Relaxed surfaces of AlLiBe6Cd8Te16 (P-4)

Miller indices refer to the conventional cell with roughly a = 8.8 Å, c = 12.0 Å. A slab's termination, or an adsorbate's site, needn't be the most stable one. Unless it was free, the lattice is the bulk crystal's, which may come from another functional.

A (112) slab (3 Al, 18 Be, 24 Cd, 3 Li and 48 Te atoms), relaxed in r2SCAN+rVV10 with the first 32 atoms held:
96
Lattice="12.3657 0 0 0 17.2449 0 0 0 25.6012" pbc="T T F"
Te 7.826 14.738 11.499
Te 1.605 14.674 11.589
Te 8.004 10.251 11.747
Cd 6.251 12.457 11.695
Te 1.348 1.777 11.824
Te 7.423 1.817 11.811
Be 6.241 3.907 11.849
Cd 0 8.133 11.796
Cd 6.183 8.133 11.796
Te 1.861 10.267 11.788
Cd 12.297 12.343 11.806
Al 0 16.756 11.796
Li 6.183 16.756 11.796
Be 12.308 3.873 11.882
Te 1.536 5.766 12.03
Te 7.736 5.823 12.032
Te 4.647 4.001 13.745
Te 10.813 4.001 13.803
Be 9.25 10.201 13.841
Cd 9.274 14.426 13.835
Cd 9.195 1.699 13.949
Be 3.091 5.908 13.942
Te 4.362 8.024 13.912
Te 10.505 8.065 13.929
Be 3.115 10.119 13.921
Cd 3.171 1.601 14.044
Be 9.274 5.925 13.96
Te 4.578 12.174 14.019
Te 10.723 12.083 14.08
Cd 3.091 14.652 14.067
Te 4.943 16.706 14.102
Te 11.017 16.72 14.062
Te 1.732 1.865 6.85
Te 7.802 1.961 7.221
Te 1.389 6.317 7.155
Te 1.927 14.597 7.301
Te 7.621 6.234 7.403
Te 8.159 14.715 7.384
Li 0.224 3.963 7.487
Te 7.897 10.108 7.603
Te 1.796 10.158 7.582
Cd 0.512 16.898 7.824
Be 0.468 8.257 8.03
Cd 0.406 12.457 8.038
Al 6.587 4.012 8.118
Cd 6.616 12.519 8.067
Cd 6.531 16.831 8.116
Be 6.551 8.254 8.195
Cd 2.889 1.686 9.327
Te 10.873 8.418 9.437
Be 3.034 14.633 9.443
Cd 2.808 6.129 9.491
Te 4.602 8.374 9.505
Be 9.286 10.31 9.61
Be 3.104 10.353 9.616
Te 4.321 12.506 9.63
Te 10.516 12.451 9.603
Be 9.26 14.559 9.558
Cd 9.276 1.878 9.741
Te 11.16 3.904 9.75
Cd 9.379 6.042 9.729
Te 10.753 16.624 9.697
Te 4.712 3.932 9.846
Te 4.402 16.606 9.805
Te 1.575 10.298 15.809
Te 7.735 10.23 15.855
Te 1.833 5.83 16.032
Te 7.986 5.817 16.031
Cd 12.347 8.003 16.121
Al 6.148 12.329 16.142
Te 1.197 14.569 16.141
Te 7.499 14.599 16.106
Cd 6.115 3.688 16.165
Cd 12.303 3.739 16.215
Cd 6.077 7.903 16.168
Be 0.071 16.706 16.198
Be 6.099 16.692 16.239
Te 1.542 1.42 16.317
Te 7.697 1.357 16.3
Li 12.163 12.263 16.472
Be 9.653 1.582 17.63
Be 3.492 1.563 17.679
Be 3.525 5.7 17.697
Be 9.698 5.719 17.681
Cd 3.524 9.89 17.675
Cd 3.459 14.606 17.697
Cd 9.729 14.446 17.841
Cd 9.715 10.06 17.871
Te 10.978 16.916 18.14
Te 4.826 16.922 18.307
Te 4.426 3.628 18.42
Te 10.565 3.637 18.426
Te 4.904 12.264 18.416
Te 10.866 7.612 18.497
Te 4.695 7.575 18.598
Te 10.901 12.259 18.924

A (112) slab (3 Al, 18 Be, 24 Cd, 3 Li and 48 Te atoms), relaxed in r2SCAN+rVV10 with the first 32 atoms held:
96
Lattice="12.3657 0 0 0 17.2449 0 0 0 25.5946" pbc="T T F"
Te 4.647 12.869 11.499
Be 9.25 1.823 11.595
Cd 9.274 6.048 11.589
Te 10.813 12.868 11.557
Be 3.115 1.741 11.675
Cd 9.195 10.566 11.703
Be 3.091 14.775 11.696
Be 9.274 14.792 11.714
Te 4.362 16.891 11.666
Te 10.505 16.932 11.683
Te 10.723 3.705 11.835
Te 4.578 3.796 11.773
Cd 3.091 6.274 11.821
Te 11.017 8.342 11.816
Cd 3.171 10.468 11.798
Te 4.943 8.328 11.856
Te 1.643 1.927 13.563
Te 7.788 1.863 13.652
Te 1.821 14.685 13.81
Cd 0.068 16.891 13.758
Li 0 3.944 13.859
Al 6.183 3.944 13.859
Te 7.531 6.21 13.887
Te 1.24 6.251 13.875
Be 0.058 8.341 13.913
Be 6.125 8.306 13.946
Cd 0 12.567 13.859
Cd 6.183 12.567 13.859
Te 8.044 14.701 13.852
Cd 6.115 16.777 13.869
Te 7.718 10.199 14.094
Te 1.553 10.257 14.095
Te 4.591 0.128 7.04
Te 4.466 8.068 6.964
Te 10.845 0.122 7.065
Te 10.668 4.08 7.146
Te 4.385 4.116 7.232
Te 10.903 8.151 7.399
Te 5.06 12.777 7.352
Te 11.296 12.762 7.352
Be 3.392 6.21 7.843
Cd 3.569 10.484 7.836
Be 3.485 2.037 7.93
Be 9.701 2.033 7.907
Cd 3.509 14.988 7.929
Be 9.703 6.088 7.966
Cd 9.658 10.639 8.019
Cd 9.746 14.988 7.952
Te 7.789 6.39 9.266
Li 5.949 8.349 9.267
Cd 6.212 4.097 9.377
Te 1.586 6.27 9.427
Cd 6.09 16.996 9.401
Te 7.956 1.88 9.534
Cd 12.223 3.968 9.49
Al 0 8.374 9.536
Be 6.195 12.745 9.515
Cd 12.294 17.02 9.462
Te 1.805 1.901 9.608
Te 1.338 10.643 9.603
Te 7.395 10.629 9.557
Be 12.299 12.739 9.56
Te 1.482 14.663 9.809
Te 7.694 14.692 9.796
Te 10.773 8.411 15.78
Cd 3.116 1.567 15.896
Te 4.577 8.419 15.859
Te 10.498 12.477 15.938
Be 3.107 14.652 15.92
Te 4.343 12.502 16.021
Te 10.67 16.655 16.006
Te 4.84 3.879 16.113
Te 10.956 3.851 16.105
Cd 2.969 6.085 16.077
Be 9.233 10.345 16.074
Be 3.064 10.377 16.08
Be 9.218 14.575 16.072
Te 4.618 16.51 16.181
Cd 9.046 1.811 16.304
Cd 9.244 6.052 16.261
Al 0.375 16.831 17.48
Be 0.332 3.82 17.637
Cd 0.442 8.054 17.635
Cd 0.347 12.367 17.553
Cd 6.674 12.519 17.591
Cd 6.607 8.174 17.7
Be 6.644 3.885 17.776
Te 1.757 14.754 18.04
Li 6.455 16.795 18.091
Te 8.129 14.739 18.161
Te 1.442 1.766 18.283
Te 1.979 10.277 18.267
Te 8.212 10.313 18.268
Te 1.547 5.671 18.498
Te 7.54 1.916 18.584
Te 7.688 5.835 18.591

A (100) slab (2 Al, 12 Be, 16 Cd, 2 Li and 32 Te atoms), relaxed in r2SCAN+rVV10 with the first 32 atoms held:
64
Lattice="8.7439 0 0 0 12.0198 0 0 0 30.1665" pbc="T T F"
Te 6.358 4.569 11.658
Te 2.089 10.42 11.665
Al 0 0 11.847
Cd 4.372 0.162 11.847
Cd 0 6.01 11.847
Be 4.372 6.023 11.847
Te 2.386 4.569 12.036
Te 6.655 10.42 12.029
Te 4.602 7.492 13.817
Te 0.182 1.599 13.935
Be 2.21 3.102 13.975
Cd 6.453 3.069 14.041
Be 6.616 8.918 14.057
Cd 2.194 8.951 14.138
Te 4.087 1.619 14.18
Te 8.555 7.451 14.233
Te 6.41 10.401 15.934
Te 1.97 4.528 15.989
Li 4.372 0 16.219
Be 0 5.997 16.219
Cd 4.372 6.01 16.219
Cd 0 11.858 16.219
Te 6.774 4.528 16.449
Te 2.333 10.401 16.504
Te 0.189 7.451 18.205
Te 4.657 1.619 18.257
Cd 6.55 8.951 18.3
Cd 2.291 3.069 18.397
Be 2.128 8.918 18.381
Te 8.562 1.599 18.502
Be 6.534 3.102 18.463
Te 4.142 7.492 18.621
Te 6.481 10.237 6.863
Te 1.957 4.516 7.181
Te 2.387 10.137 7.54
Li 4.451 11.789 7.539
Te 6.827 4.379 7.625
Cd 8.739 11.353 7.827
Cd 4.362 5.59 8.022
Be 0.079 5.625 8.109
Cd 6.479 9.096 9.348
Te 4.617 1.604 9.486
Te 0.146 7.533 9.532
Be 2.165 8.944 9.549
Cd 2.242 3.07 9.585
Be 6.521 3.084 9.676
Te 8.55 1.548 9.751
Te 4.172 7.561 9.974
Te 2.11 10.504 20.335
Te 6.387 4.623 20.364
Al 0.002 0.039 20.607
Cd 4.35 0.255 20.641
Be 4.383 6.05 20.617
Cd 0.012 6.119 20.671
Te 2.386 4.558 20.84
Te 6.623 10.48 20.779
Be 2.293 2.658 22.25
Be 6.649 8.577 22.235
Cd 6.466 2.666 22.283
Cd 2.222 8.552 22.318
Te 4.667 7.321 22.708
Te 0.234 1.462 22.804
Te 8.549 7.509 23.143
Te 4.132 1.483 23.179
